Relaxed surfaces of NaC6 (P2/m)

Miller indices refer to the conventional cell with roughly a = 5.0 Å, b = 4.7 Å, c = 6.6 Å, beta = 100.9°. A slab's termination, or an adsorbate's site, needn't be the most stable one. Unless it was free, the lattice is the bulk crystal's, which may come from another functional.

A (010) slab (72 C and 12 Na atoms), relaxed in r2SCAN with the first 32 atoms held:
84
Lattice="4.971 0 0 2.4718 12.9275 0 0 0 28.7195" pbc="T T F"
Na 4.08 1.374 12.043
Na 4.612 5.089 12.043
Na 2.83 7.838 12.043
Na 3.363 11.553 12.043
C 0.625 0.361 14.36
C 3.104 0.36 14.36
C 0.622 1.8 14.36
C 3.096 1.8 14.36
C 1.86 2.52 14.36
C 4.348 2.517 14.36
C 1.861 3.944 14.36
C 4.345 3.947 14.36
C 3.099 4.664 14.36
C 5.596 4.664 14.36
C 3.097 6.102 14.36
C 5.588 6.103 14.36
C 1.854 6.824 14.36
C 4.346 6.825 14.36
C 1.847 8.264 14.36
C 4.344 8.264 14.36
C 3.098 8.98 14.36
C 5.581 8.983 14.36
C 3.095 10.411 14.36
C 5.583 10.408 14.36
C 4.347 11.128 14.36
C 6.821 11.127 14.36
C 4.339 12.567 14.36
C 6.818 12.566 14.36
Na 4.08 1.374 16.676
Na 4.612 5.089 16.676
Na 2.83 7.838 16.676
Na 3.363 11.553 16.676
Na 4.918 5.142 7.148
Na 2.525 7.786 7.148
C 3.101 1.793 9.735
C 1.862 2.512 9.745
C 4.347 2.509 9.734
C 1.863 3.942 9.748
C 4.344 3.943 9.736
C 5.594 4.661 9.743
C 1.849 8.267 9.743
C 3.098 8.985 9.736
C 5.58 8.986 9.748
C 3.096 10.418 9.734
C 5.581 10.415 9.745
C 4.342 11.135 9.735
C 0.623 0.361 9.776
C 3.105 0.36 9.761
C 0.622 1.793 9.755
C 3.1 4.66 9.762
C 3.098 6.103 9.789
C 5.587 6.105 9.776
C 1.856 6.823 9.776
C 4.344 6.824 9.789
C 4.343 8.267 9.762
C 6.821 11.134 9.755
C 4.338 12.567 9.761
C 6.82 12.567 9.776
C 0.623 0.36 18.931
C 3.105 0.359 18.944
C 3.099 6.103 18.944
C 4.344 6.825 18.944
C 4.338 12.568 18.944
C 6.82 12.567 18.931
C 0.621 1.803 18.957
C 3.099 1.803 18.976
C 1.859 2.522 18.971
C 4.348 2.521 18.984
C 1.86 3.952 18.974
C 4.345 3.954 18.985
C 3.1 4.67 18.964
C 5.592 4.671 18.985
C 5.588 6.104 18.958
C 1.855 6.824 18.958
C 1.851 8.257 18.985
C 4.343 8.257 18.964
C 3.097 8.973 18.985
C 5.583 8.976 18.974
C 3.095 10.406 18.984
C 5.584 10.405 18.971
C 4.344 11.124 18.976
C 6.822 11.124 18.957
Na 3.775 1.322 21.572
Na 3.668 11.605 21.572

A (010) slab (36 C and 6 Na atoms), relaxed in r2SCAN with the first 14 atoms held:
42
Lattice="4.971 0 0 -1.2496 6.4638 0 0 0 26.4029" pbc="T T F"
C 0.625 0.361 12.043
C 3.104 0.36 12.043
C 0.622 1.8 12.043
C 3.096 1.8 12.043
C 1.86 2.52 12.043
C 4.348 2.517 12.043
C -0.626 3.947 12.043
C 1.861 3.944 12.043
C 0.625 4.664 12.043
C 3.099 4.664 12.043
C 0.617 6.103 12.043
C 3.097 6.102 12.043
Na 4.08 1.374 14.36
Na -0.359 5.089 14.36
C 0.623 0.361 7.53
C 3.104 0.361 7.517
C 0.622 1.798 7.51
C 3.101 1.797 7.493
C 1.86 2.517 7.501
C 4.347 2.516 7.49
C -0.625 3.948 7.49
C 1.861 3.947 7.501
C 0.621 4.667 7.493
C 3.1 4.666 7.51
C 0.617 6.103 7.517
C 3.099 6.102 7.53
Na 4.131 1.362 9.788
Na -0.41 5.102 9.788
C 0.623 0.361 16.623
C 3.106 0.359 16.642
C 0.621 1.798 16.645
C 3.1 4.666 16.645
C 0.615 6.104 16.642
C 3.098 6.103 16.623
C 3.099 1.798 16.667
C 1.86 2.518 16.66
C 4.349 2.515 16.675
C -0.627 3.949 16.675
C 1.861 3.946 16.66
C 0.623 4.666 16.667
Na 3.608 1.469 19.381
Na 0.113 4.995 19.381
